Relaxed structures from a DFT study of the Σ51 (1 1 10)[1-10] symmetric tilt grain boundary in bcc Ta

They can include metastable forms and reference structures, such as a clean host or a free molecule. Learned potentials proposed many of the starting structures, and made any amorphous part.

One form of the boundary (Ta82), relaxed in r2SCAN:
82
Lattice="4.6737 0 0 0 11.8006 0 0 0 26.9568" pbc="T T T"
Ta 0.671 9.369 0.267
Ta 2.942 11.686 0.614
Ta 0.641 2.208 0.977
Ta 3.077 4.511 1.299
Ta 0.768 6.792 1.587
Ta 3.04 9.143 1.896
Ta 0.535 11.455 2.239
Ta 2.899 1.993 2.608
Ta 0.801 4.281 2.983
Ta 3.209 6.54 3.213
Ta 0.778 8.921 3.49
Ta 2.73 11.227 3.89
Ta 0.39 1.774 4.213
Ta 3.28 4.067 4.739
Ta 1.008 6.336 4.853
Ta 3.286 8.685 5.042
Ta 0.159 11.069 5.627
Ta 2.463 1.524 5.774
Ta 1.168 3.996 6.539
Ta 3.505 6.262 6.539
Ta 1.168 8.53 6.539
Ta 4.548 1.524 7.305
Ta 2.178 11.069 7.452
Ta 3.725 8.685 8.037
Ta 1.329 6.336 8.226
Ta 3.73 4.067 8.34
Ta 1.947 1.774 8.866
Ta 4.28 11.227 9.189
Ta 1.558 8.921 9.589
Ta 3.802 6.54 9.866
Ta 1.536 4.281 10.096
Ta 4.111 1.993 10.471
Ta 1.802 11.455 10.84
Ta 3.97 9.143 11.183
Ta 1.569 6.792 11.492
Ta 3.933 4.511 11.78
Ta 1.695 2.208 12.102
Ta 4.069 11.686 12.465
Ta 1.666 9.369 12.812
Ta 3.946 7.042 13.128
Ta 1.609 4.759 13.43
Ta 4.003 2.432 13.746
Ta 1.732 0.115 14.092
Ta 4.032 9.593 14.455
Ta 1.597 7.29 14.777
Ta 3.906 5.008 15.066
Ta 1.633 2.658 15.375
Ta 4.139 0.345 15.717
Ta 1.775 9.807 16.087
Ta 3.873 7.52 16.461
Ta 1.465 5.26 16.691
Ta 3.895 2.88 16.969
Ta 1.943 0.574 17.368
Ta 4.283 10.026 17.691
Ta 1.393 7.733 18.217
Ta 3.666 5.465 18.331
Ta 1.388 3.116 18.521
Ta 4.515 0.732 19.106
Ta 2.211 10.276 19.253
Ta 3.505 3.271 20.018
Ta 1.168 5.538 20.018
Ta 3.505 7.805 20.018
Ta 0.126 10.276 20.783
Ta 2.496 0.732 20.93
Ta 0.949 3.116 21.515
Ta 3.345 5.465 21.705
Ta 0.943 7.733 21.818
Ta 2.727 10.026 22.344
Ta 0.393 0.574 22.668
Ta 3.115 2.88 23.067
Ta 0.872 5.26 23.345
Ta 3.138 7.52 23.575
Ta 0.562 9.807 23.949
Ta 2.872 0.345 24.319
Ta 0.704 2.658 24.661
Ta 3.105 5.008 24.97
Ta 0.74 7.29 25.259
Ta 2.978 9.593 25.581
Ta 0.605 0.115 25.943
Ta 3.008 2.432 26.29
Ta 0.728 4.759 26.606
Ta 3.065 7.042 26.908

One form of the boundary (Ta80), relaxed in r2SCAN:
80
Lattice="4.6737 0 0 0 11.8006 0 0 0 26.3081" pbc="T T T"
Ta 4.064 6.728 0.019
Ta 1.965 9.023 0.385
Ta 4.374 11.285 0.618
Ta 1.946 1.867 0.909
Ta 3.9 4.173 1.302
Ta 1.558 6.517 1.625
Ta 4.447 8.813 2.144
Ta 2.174 11.078 2.261
Ta 4.452 1.629 2.455
Ta 1.327 4.013 3.04
Ta 3.631 6.27 3.185
Ta 2.337 1.47 3.95
Ta 2.337 8.741 3.95
Ta 0 11.005 3.95
Ta 1.042 6.27 4.715
Ta 3.347 4.013 4.861
Ta 0.222 1.629 5.446
Ta 2.5 11.078 5.64
Ta 0.227 8.813 5.756
Ta 3.116 6.517 6.276
Ta 0.774 4.173 6.598
Ta 2.727 1.867 6.992
Ta 0.3 11.285 7.283
Ta 2.708 9.023 7.515
Ta 0.61 6.728 7.881
Ta 2.962 4.404 8.256
Ta 0.46 2.091 8.581
Ta 2.74 11.541 8.906
Ta 0.439 9.245 9.197
Ta 2.876 6.939 9.515
Ta 0.546 4.637 9.893
Ta 2.806 2.323 10.21
Ta 0.44 0 10.527
Ta 2.806 9.478 10.845
Ta 0.546 7.164 11.161
Ta 2.876 4.862 11.54
Ta 0.439 2.556 11.858
Ta 2.74 0.259 12.148
Ta 0.46 9.709 12.473
Ta 2.962 7.396 12.799
Ta 0.61 5.073 13.173
Ta 2.708 2.778 13.539
Ta 0.3 0.516 13.772
Ta 2.727 9.934 14.063
Ta 0.774 7.628 14.456
Ta 3.116 5.283 14.779
Ta 0.227 2.988 15.298
Ta 2.5 0.723 15.415
Ta 0.222 10.171 15.609
Ta 3.347 7.788 16.194
Ta 1.042 5.531 16.339
Ta 0 0.795 17.104
Ta 2.337 3.059 17.104
Ta 2.337 10.331 17.104
Ta 3.631 5.531 17.869
Ta 1.327 7.788 18.015
Ta 4.452 10.171 18.6
Ta 2.174 0.723 18.794
Ta 4.447 2.988 18.91
Ta 1.558 5.283 19.43
Ta 3.9 7.628 19.752
Ta 1.946 9.934 20.146
Ta 4.374 0.516 20.437
Ta 1.965 2.778 20.669
Ta 4.064 5.073 21.035
Ta 1.712 7.396 21.41
Ta 4.214 9.709 21.735
Ta 1.933 0.259 22.06
Ta 4.234 2.556 22.351
Ta 1.797 4.862 22.669
Ta 4.128 7.164 23.047
Ta 1.868 9.478 23.364
Ta 4.234 0 23.681
Ta 1.868 2.323 23.999
Ta 4.128 4.637 24.315
Ta 1.797 6.939 24.694
Ta 4.234 9.245 25.012
Ta 1.933 11.541 25.302
Ta 4.214 2.091 25.628
Ta 1.712 4.404 25.953

One form of the boundary (Ta74), relaxed in r2SCAN:
74
Lattice="4.6737 0 0 0 11.8006 0 0 0 24.4322" pbc="T T T"
Ta 3.505 0.13 0.011
Ta 1.168 2.335 0.303
Ta 3.505 4.678 0.656
Ta 1.168 7.122 1.104
Ta 3.505 9.465 1.457
Ta 1.168 11.67 1.749
Ta 3.505 2.095 1.98
Ta 1.168 4.446 2.21
Ta 3.505 6.887 2.658
Ta 1.168 9.251 3.137
Ta 3.505 11.417 3.508
Ta 1.168 1.851 3.649
Ta 3.505 4.197 3.772
Ta 1.168 6.686 4.161
Ta 3.505 9.059 4.912
Ta 3.505 1.682 5.33
Ta 1.168 3.972 5.345
Ta 1.168 11.175 5.275
Ta 3.505 6.412 5.59
Ta 1.168 1.616 6.988
Ta 3.505 3.924 6.988
Ta 1.168 6.136 6.988
Ta 1.168 8.866 6.988
Ta 3.505 11.097 6.988
Ta 3.505 6.412 8.387
Ta 3.505 1.682 8.647
Ta 1.168 3.972 8.631
Ta 1.168 11.175 8.702
Ta 3.505 9.059 9.064
Ta 1.168 6.686 9.816
Ta 3.505 4.197 10.204
Ta 1.168 1.851 10.328
Ta 3.505 11.417 10.469
Ta 1.168 9.251 10.839
Ta 3.505 6.887 11.318
Ta 1.168 4.446 11.767
Ta 3.505 2.095 11.996
Ta 1.168 11.67 12.227
Ta 3.505 9.465 12.519
Ta 1.168 7.122 12.872
Ta 3.505 4.678 13.32
Ta 1.168 2.335 13.673
Ta 3.505 0.13 13.966
Ta 1.168 9.706 14.196
Ta 3.505 7.355 14.426
Ta 1.168 4.913 14.874
Ta 3.505 2.549 15.353
Ta 1.168 0.383 15.724
Ta 3.505 9.95 15.865
Ta 1.168 7.604 15.988
Ta 3.505 5.115 16.377
Ta 1.168 2.741 17.128
Ta 3.505 0.625 17.491
Ta 1.168 10.119 17.546
Ta 3.505 7.829 17.561
Ta 1.168 5.388 17.806
Ta 1.168 0.703 19.204
Ta 3.505 2.934 19.204
Ta 3.505 5.664 19.204
Ta 1.168 7.876 19.204
Ta 3.505 10.184 19.204
Ta 1.168 5.388 20.603
Ta 3.505 7.829 20.848
Ta 3.505 0.625 20.918
Ta 1.168 10.119 20.863
Ta 1.168 2.741 21.281
Ta 3.505 5.115 22.032
Ta 1.168 7.604 22.42
Ta 3.505 9.95 22.544
Ta 1.168 0.383 22.685
Ta 3.505 2.549 23.055
Ta 1.168 4.913 23.534
Ta 3.505 7.355 23.983
Ta 1.168 9.706 24.212

One form of the boundary (Ta150), relaxed in r2SCAN:
150
Lattice="9.3474 0 0 4.6737 11.8006 0 0 0 24.8543" pbc="T T T"
Ta 8.173 11.763 0.087
Ta 12.861 11.76 0.176
Ta 1.207 2.204 0.39
Ta 5.806 2.233 0.383
Ta 8.172 4.541 0.663
Ta 3.511 4.569 0.675
Ta 10.507 6.927 0.949
Ta 5.848 6.984 1.068
Ta 8.15 9.291 1.393
Ta 12.889 9.311 1.427
Ta 5.858 11.488 1.847
Ta 10.512 11.598 1.764
Ta 3.503 1.973 2.071
Ta 8.19 1.988 2.065
Ta 10.513 4.269 2.225
Ta 5.851 4.339 2.274
Ta 3.52 6.739 2.589
Ta 8.173 6.728 2.557
Ta 10.512 9.115 2.868
Ta 5.853 9.126 3.208
Ta 8.173 11.316 3.541
Ta 12.876 11.321 3.555
Ta 5.846 1.77 3.731
Ta 1.175 1.694 3.788
Ta 3.499 4.057 3.841
Ta 8.199 4.057 3.851
Ta 10.515 6.487 3.983
Ta 5.855 6.598 4.216
Ta 8.657 8.879 4.74
Ta 12.351 8.879 4.766
Ta 10.517 11.118 5.33
Ta 3.505 1.606 5.437
Ta 8.191 1.603 5.437
Ta 5.849 3.899 5.451
Ta 10.523 3.883 5.472
Ta 3.486 6.209 5.538
Ta 8.213 6.21 5.543
Ta 5.85 10.936 5.468
Ta 10.523 6.261 6.93
Ta 4.498 8.597 6.971
Ta 7.207 8.596 6.974
Ta 1.172 1.483 7.119
Ta 5.848 1.584 7.139
Ta 3.515 3.855 7.121
Ta 8.183 3.851 7.114
Ta 5.851 6.096 7.083
Ta 8.288 11.105 7.137
Ta 12.75 11.105 7.132
Ta 10.506 8.935 7.546
Ta 3.425 6.421 8.521
Ta 8.271 6.42 8.523
Ta 10.518 4.008 8.717
Ta 5.845 10.797 8.694
Ta 3.501 1.696 8.807
Ta 8.192 1.69 8.807
Ta 5.853 4.023 8.767
Ta 10.52 11.289 9.032
Ta 8.255 9.15 9.528
Ta 12.777 9.153 9.517
Ta 5.848 7.363 9.592
Ta 10.513 6.794 10.017
Ta 3.469 4.284 10.307
Ta 8.233 4.278 10.31
Ta 1.163 1.841 10.474
Ta 5.853 1.971 10.51
Ta 8.143 11.58 10.772
Ta 12.889 11.583 10.786
Ta 10.519 9.371 11.177
Ta 5.838 9.456 11.256
Ta 3.532 7.018 11.499
Ta 8.154 6.996 11.52
Ta 5.871 4.662 11.812
Ta 10.501 4.549 11.902
Ta 3.502 2.215 12.152
Ta 8.179 2.233 12.196
Ta 5.848 0.037 12.514
Ta 1.16 0.04 12.603
Ta 8.215 9.567 12.81
Ta 12.815 9.597 12.818
Ta 10.51 7.231 13.102
Ta 5.849 7.26 13.09
Ta 3.514 4.874 13.377
Ta 8.173 4.817 13.496
Ta 5.871 2.509 13.82
Ta 1.132 2.49 13.854
Ta 3.509 0.202 14.191
Ta 8.163 0.313 14.275
Ta 5.831 9.812 14.492
Ta 10.519 9.828 14.498
Ta 3.508 7.531 14.652
Ta 8.17 7.462 14.701
Ta 5.848 5.072 14.984
Ta 10.502 5.062 15.016
Ta 3.509 2.686 15.295
Ta 8.168 2.675 15.635
Ta 1.145 0.479 15.982
Ta 5.848 0.485 15.968
Ta 8.175 10.03 16.158
Ta 12.847 10.106 16.215
Ta 5.823 7.743 16.278
Ta 10.522 7.744 16.268
Ta 3.506 5.314 16.41
Ta 8.166 5.203 16.643
Ta 1.67 2.921 17.194
Ta 5.365 2.922 17.167
Ta 3.504 0.682 17.757
Ta 8.171 0.864 17.895
Ta 3.498 7.918 17.899
Ta 8.172 7.901 17.879
Ta 5.83 10.197 17.864
Ta 10.516 10.195 17.865
Ta 5.808 5.591 17.97
Ta 10.535 5.592 17.966
Ta 6.814 3.205 19.401
Ta 9.523 3.204 19.398
Ta 3.499 5.54 19.357
Ta 8.17 5.704 19.51
Ta 5.838 7.95 19.542
Ta 10.506 7.946 19.548
Ta 12.849 10.317 19.547
Ta 1.271 0.696 19.559
Ta 5.733 0.695 19.564
Ta 8.174 10.217 19.566
Ta 3.515 2.865 19.973
Ta 5.75 5.381 20.95
Ta 10.597 5.379 20.949
Ta 8.176 1.004 21.121
Ta 3.503 7.793 21.144
Ta 8.168 7.778 21.195
Ta 5.829 10.111 21.234
Ta 10.52 10.105 21.234
Ta 3.501 0.512 21.459
Ta 1.244 2.648 21.944
Ta 5.767 2.65 21.955
Ta 8.173 4.437 22.019
Ta 3.508 5.007 22.444
Ta 5.788 7.522 22.737
Ta 10.552 7.516 22.735
Ta 8.168 9.83 22.937
Ta 12.858 9.96 22.901
Ta 1.132 0.218 23.213
Ta 5.878 0.22 23.2
Ta 3.503 2.43 23.605
Ta 8.183 2.344 23.683
Ta 5.867 4.805 23.947
Ta 10.489 4.783 23.926
Ta 8.15 7.139 24.239
Ta 3.521 7.251 24.329
Ta 5.842 9.567 24.624
Ta 10.519 9.585 24.579

One form of the boundary (Ta74), relaxed in r2SCAN:
74
Lattice="4.6737 0 0 0 11.8006 0 0 0 24.2994" pbc="T T T"
Ta 2.092 9.17 0.233
Ta 4.367 11.564 0.574
Ta 1.919 2.178 1.083
Ta 4.448 4.451 1.492
Ta 2.155 6.662 1.711
Ta 4.506 8.94 1.837
Ta 2.082 11.354 2.106
Ta 4.042 1.958 2.7
Ta 2.181 4.241 3.276
Ta 4.569 6.494 3.412
Ta 2.252 8.765 3.455
Ta 4.531 11.129 3.629
Ta 1.326 1.705 4.339
Ta 0 4.178 5.11
Ta 2.337 6.422 5.11
Ta 0 8.705 5.11
Ta 2.337 10.985 5.11
Ta 3.348 1.705 5.881
Ta 0.142 11.129 6.592
Ta 0.104 6.494 6.808
Ta 2.421 8.765 6.766
Ta 2.492 4.241 6.945
Ta 0.632 1.958 7.521
Ta 2.592 11.354 8.114
Ta 0.168 8.94 8.383
Ta 2.519 6.662 8.51
Ta 0.226 4.451 8.728
Ta 2.754 2.178 9.137
Ta 0.307 11.564 9.646
Ta 2.582 9.17 9.987
Ta 0.226 6.9 10.225
Ta 2.578 4.66 10.443
Ta 0.312 2.397 10.756
Ta 2.659 0 11.185
Ta 0.312 9.404 11.614
Ta 2.578 7.14 11.927
Ta 0.226 4.901 12.145
Ta 2.582 2.63 12.383
Ta 0.307 0.236 12.724
Ta 2.754 9.622 13.233
Ta 0.226 7.35 13.642
Ta 2.519 5.139 13.86
Ta 0.168 2.861 13.987
Ta 2.592 0.446 14.256
Ta 0.632 9.842 14.849
Ta 2.492 7.56 15.425
Ta 2.421 3.035 15.605
Ta 0.104 5.307 15.562
Ta 0.142 0.671 15.779
Ta 3.348 10.095 16.489
Ta 2.337 0.815 17.26
Ta 0 3.096 17.26
Ta 2.337 5.378 17.26
Ta 0 7.622 17.26
Ta 1.326 10.095 18.031
Ta 4.531 0.671 18.741
Ta 2.252 3.035 18.915
Ta 4.569 5.307 18.958
Ta 2.181 7.56 19.095
Ta 4.042 9.842 19.671
Ta 2.082 0.446 20.264
Ta 4.506 2.861 20.533
Ta 2.155 5.139 20.66
Ta 4.448 7.35 20.878
Ta 1.919 9.622 21.287
Ta 4.367 0.236 21.796
Ta 2.092 2.63 22.137
Ta 4.448 4.901 22.374
Ta 2.096 7.14 22.593
Ta 4.361 9.404 22.905
Ta 2.015 0 23.335
Ta 4.361 2.397 23.764
Ta 2.096 4.66 24.077
Ta 4.448 6.9 24.295

The cleaved cell (Ta82, net moment 1 μB), relaxed in r2SCAN:
82
Lattice="4.6737 0 0 0 11.8006 0 0 0 39.9568" pbc="T T F"
Ta 4.012 1.405 6.89
Ta 1.683 11.071 7.223
Ta 4.02 8.682 7.516
Ta 1.671 6.356 7.829
Ta 4.012 4.012 8.071
Ta 1.677 1.78 8.309
Ta 4.018 11.216 8.653
Ta 1.677 8.896 8.93
Ta 4.009 6.578 9.253
Ta 1.674 4.291 9.605
Ta 4.016 1.95 9.91
Ta 1.682 11.433 10.273
Ta 4.012 9.12 10.568
Ta 1.67 6.828 10.886
Ta 4.008 4.518 11.216
Ta 1.682 2.189 11.597
Ta 4.033 11.669 11.948
Ta 1.682 9.359 12.279
Ta 3.992 7.059 12.59
Ta 1.646 4.766 12.895
Ta 4.015 2.431 13.203
Ta 1.733 0.095 13.548
Ta 4.044 9.584 13.916
Ta 1.627 7.296 14.221
Ta 3.93 5.005 14.509
Ta 1.651 2.652 14.832
Ta 4.154 0.333 15.169
Ta 1.788 9.801 15.557
Ta 3.9 7.516 15.904
Ta 1.484 5.257 16.134
Ta 3.918 2.876 16.434
Ta 1.959 0.568 16.833
Ta 4.297 10.016 17.17
Ta 1.426 7.727 17.668
Ta 3.682 5.467 17.788
Ta 1.414 3.11 17.981
Ta 4.523 0.735 18.561
Ta 2.217 10.268 18.723
Ta 3.527 3.277 19.482
Ta 1.194 5.54 19.472
Ta 3.542 7.808 19.472
Ta 0.132 10.289 20.252
Ta 2.503 0.742 20.386
Ta 0.971 3.129 20.978
Ta 3.373 5.478 21.169
Ta 0.978 7.744 21.273
Ta 2.731 10.047 21.807
Ta 0.397 0.594 22.126
Ta 3.133 2.898 22.526
Ta 0.908 5.283 22.809
Ta 3.166 7.546 23.036
Ta 0.571 9.827 23.407
Ta 2.883 0.359 23.791
Ta 0.721 2.679 24.129
Ta 3.13 5.034 24.439
Ta 0.763 7.323 24.736
Ta 2.995 9.614 25.049
Ta 0.635 0.124 25.414
Ta 3.033 2.452 25.748
Ta 0.734 4.783 26.074
Ta 3.066 7.087 26.388
Ta 0.692 9.396 26.71
Ta 3.011 11.702 27.034
Ta 0.697 2.217 27.355
Ta 3.049 4.544 27.688
Ta 0.711 6.857 28.006
Ta 3.039 9.156 28.342
Ta 0.695 11.466 28.716
Ta 3.036 1.993 29.044
Ta 0.703 4.296 29.38
Ta 3.041 6.615 29.684
Ta 0.702 8.917 30.039
Ta 3.033 11.256 30.331
Ta 0.699 1.744 30.675
Ta 3.04 4.063 31.014
Ta 0.705 6.388 31.3
Ta 3.037 8.756 31.649
Ta 0.693 10.977 31.869
Ta 3.037 1.52 32.105
Ta 0.707 3.844 32.423
Ta 3.042 6.241 32.727
Ta 0.699 8.372 33.067

The cleaved cell (Ta82, net moment 2 μB), relaxed in r2SCAN:
82
Lattice="4.6737 0 0 0 11.8006 0 0 0 39.9568" pbc="T T F"
Ta 1.662 3.729 6.752
Ta 4.002 1.601 7.094
Ta 1.669 11.011 7.389
Ta 4.004 8.693 7.7
Ta 1.663 6.339 7.938
Ta 4 4.118 8.168
Ta 1.666 1.749 8.521
Ta 4.004 11.226 8.804
Ta 1.663 8.91 9.129
Ta 4 6.625 9.466
Ta 1.663 4.282 9.775
Ta 4.004 1.978 10.141
Ta 1.669 11.45 10.436
Ta 4 9.154 10.766
Ta 1.659 6.846 11.079
Ta 3.993 4.535 11.458
Ta 1.673 2.212 11.815
Ta 4.024 11.689 12.132
Ta 1.673 9.376 12.47
Ta 3.978 7.09 12.777
Ta 1.633 4.789 13.068
Ta 4.007 2.44 13.413
Ta 1.725 0.11 13.745
Ta 4.036 9.61 14.105
Ta 1.61 7.317 14.421
Ta 3.911 5.029 14.703
Ta 1.641 2.673 15.024
Ta 4.149 0.347 15.375
Ta 1.783 9.824 15.742
Ta 3.88 7.539 16.102
Ta 1.465 5.28 16.337
Ta 3.899 2.897 16.623
Ta 1.966 0.587 17.036
Ta 4.297 10.035 17.359
Ta 1.399 7.745 17.873
Ta 3.666 5.481 17.98
Ta 1.386 3.13 18.169
Ta 4.532 0.741 18.767
Ta 2.223 10.284 18.913
Ta 3.501 3.277 19.665
Ta 1.169 5.544 19.671
Ta 3.511 7.813 19.674
Ta 0.137 10.28 20.443
Ta 2.517 0.735 20.598
Ta 0.944 3.113 21.164
Ta 3.349 5.47 21.36
Ta 0.948 7.732 21.477
Ta 2.739 10.031 22.003
Ta 0.402 0.578 22.333
Ta 3.114 2.883 22.717
Ta 0.879 5.263 23.005
Ta 3.144 7.532 23.233
Ta 0.572 9.814 23.601
Ta 2.88 0.347 23.994
Ta 0.71 2.669 24.316
Ta 3.109 5.025 24.622
Ta 0.744 7.31 24.921
Ta 2.992 9.595 25.248
Ta 0.629 0.123 25.608
Ta 3.022 2.461 25.945
Ta 0.718 4.779 26.252
Ta 3.051 7.053 26.577
Ta 0.683 9.379 26.894
Ta 3.004 11.714 27.218
Ta 0.686 2.208 27.566
Ta 3.034 4.522 27.913
Ta 0.697 6.846 28.211
Ta 3.028 9.135 28.508
Ta 0.683 11.463 28.863
Ta 3.023 1.999 29.274
Ta 0.691 4.28 29.518
Ta 3.03 6.565 29.887
Ta 0.691 8.9 30.191
Ta 3.022 11.241 30.457
Ta 0.686 1.783 30.872
Ta 3.028 4.042 31.223
Ta 0.695 6.296 31.468
Ta 3.025 8.712 31.779
Ta 0.682 10.96 32.019
Ta 3.024 1.329 32.267
Ta 3.033 6.331 32.952
Ta 0.687 8.294 33.205
